Relaxed surfaces of AlGa2TlAs4 (I-4)

Miller indices refer to the conventional cell with roughly a = 5.8 Å, c = 11.7 Å. A slab's termination, or an adsorbate's site, needn't be the most stable one. Unless it was free, the lattice is the bulk crystal's, which may come from another functional.

A (100) slab (4 Al, 16 As, 8 Ga and 4 Tl atoms), relaxed in r2SCAN:
32
Lattice="5.816 0 0 0 11.5782 0 0 0 25.8361" pbc="T T F"
As 3.813 7.747 7.205
As 2.015 9.515 7.219
Tl 0.845 3.776 8.196
Ga 5.811 8.63 8.478
Al 3.168 6.279 9.023
Ga 2.676 11.017 8.996
As 1.467 1.35 9.914
As 4.319 4.334 9.954
As 1.125 7.043 10.006
As 4.67 10.181 10.017
Ga 2.905 2.794 11.33
Tl 2.902 8.629 11.448
Al 0.118 0.043 11.512
Ga 5.687 5.63 11.561
As 4.299 1.343 12.776
As 1.549 4.326 12.783
As 4.425 7.132 13.06
As 1.359 10.115 13.053
Al 2.79 5.833 14.324
Ga 3.037 11.419 14.275
Tl 0.006 2.84 14.388
Ga 0.003 8.583 14.506
As 1.783 1.254 15.83
As 4.054 4.392 15.819
As 1.441 7.139 15.922
As 4.405 10.123 15.883
Al 5.556 0.49 16.813
Ga 0.232 5.228 16.84
Ga 2.913 2.841 17.358
Tl 2.063 9.565 17.64
As 4.911 1.958 18.631
As 0.893 3.726 18.617

A (110) slab (3 Al, 12 As, 6 Ga and 3 Tl atoms), relaxed in r2SCAN with the first 8 atoms held:
24
Lattice="7.1012 0 0 -2.3377 6.7053 0 0 0 24.8209" pbc="T T F"
Ga 3.551 0 11.313
As 5.905 0.679 11.314
Tl -1.169 3.353 11.313
As 1.347 4.258 11.313
As 2.306 0.884 13.23
Al 0 0 13.369
Ga 2.382 3.353 13.369
As 4.688 4.237 13.508
As 6.241 0.835 7.025
As 1.31 3.908 7.028
Tl 1.548 6.481 7.597
Ga -0.849 3.135 7.71
As 4.651 4.259 9.108
Ga 7.078 0.037 9.209
Al 2.336 3.361 9.203
As 2.283 0.9 9.406
As 6.03 0.92 15.395
As 1.154 4.06 15.398
Tl 3.5 0.035 15.524
Ga 5.885 3.379 15.515
Al 2.682 3.101 17.027
Ga -2 6.512 17.04
As 4.839 4.135 17.628
As 2.386 0.829 17.886

A (001) slab (6 Al, 24 As, 12 Ga and 6 Tl atoms), relaxed in r2SCAN with the first 28 atoms held:
48
Lattice="5.816 0 0 0 11.632 0 0 0 31.7673" pbc="T T F"
As 1.356 1.553 11.463
As 4.46 4.263 11.463
As 1.356 7.369 11.463
As 4.46 10.079 11.463
Tl 2.908 0 12.989
Ga 0 2.908 12.989
Tl 2.908 5.816 12.989
Ga 0 8.724 12.989
As 4.461 1.552 14.516
As 1.355 4.264 14.516
As 4.461 7.368 14.516
As 1.355 10.08 14.516
Al 0 0 15.884
Ga 2.908 2.908 15.884
Al 0 5.816 15.884
Ga 2.908 8.724 15.884
As 1.552 1.355 17.252
As 4.264 4.461 17.252
As 1.552 7.171 17.252
As 4.264 10.277 17.252
Ga 2.908 0 18.778
Tl 0 2.908 18.778
Ga 2.908 5.816 18.778
Tl 0 8.724 18.778
As 4.263 1.356 20.305
As 1.553 4.46 20.305
As 4.263 7.172 20.305
As 1.553 10.276 20.305
Tl 0.578 6.988 6.869
Ga 2.906 11.608 8.405
As 4.497 1.605 8.579
As 1.304 9.993 8.631
As 1.999 4.938 8.663
As 3.857 6.721 8.711
Al 2.921 2.992 10.045
Ga 5.794 0.011 10.093
Ga 0.023 5.797 10.092
Al 2.919 8.624 10.075
Ga 5.815 0.088 21.711
Al 2.884 2.89 21.678
Ga 5.786 5.707 21.679
Al 2.928 8.733 21.692
As 0.9 2.035 23.11
As 4.863 3.821 23.065
As 1.602 7.087 23.129
As 4.225 10.328 23.186
Ga 5.811 8.697 23.362
Tl 2.265 4.133 24.895

A (102) slab (5 Al, 20 As, 10 Ga and 5 Tl atoms), relaxed in r2SCAN with the first 8 atoms held:
40
Lattice="5.816 0 0 0 16.4121 0 0 0 22.8571" pbc="T T F"
As 4.264 0.005 11.303
Ga 2.908 2.042 11.429
Al 2.908 6.145 11.429
As 4.46 8.071 11.442
Tl 2.908 10.248 11.429
As 4.461 12.425 11.416
Ga 2.908 14.351 11.429
As 4.263 4.08 11.554
As 4.305 4.142 6.945
As 4.669 0.21 7.115
As 4.59 12.121 7.133
As 4.521 8.178 7.207
Tl 3.318 14.392 7.692
Ga 3.311 2.1 7.796
Ga 3.289 6.176 7.771
Al 3.309 10.187 7.855
Al 5.782 0 9.317
Tl 5.741 4.118 9.267
Ga 5.786 8.202 9.329
As 1.327 10.266 9.251
Ga 5.762 12.315 9.296
As 1.5 1.942 9.409
As 1.517 6.276 9.397
As 1.329 14.35 9.483
As 1.342 6.148 13.376
As 1.507 2.147 13.455
Ga 5.785 4.089 13.538
Al 5.779 12.301 13.532
As 1.511 14.221 13.46
Ga 5.767 8.175 13.56
As 1.317 10.233 13.594
Tl 5.742 16.387 13.588
Ga 3.296 10.306 14.991
Al 3.32 1.989 15.067
Ga 3.292 14.327 15.077
Tl 3.32 6.095 15.188
As 4.502 12.314 15.642
As 4.694 3.875 15.75
As 4.582 8.382 15.722
As 4.307 16.351 15.912
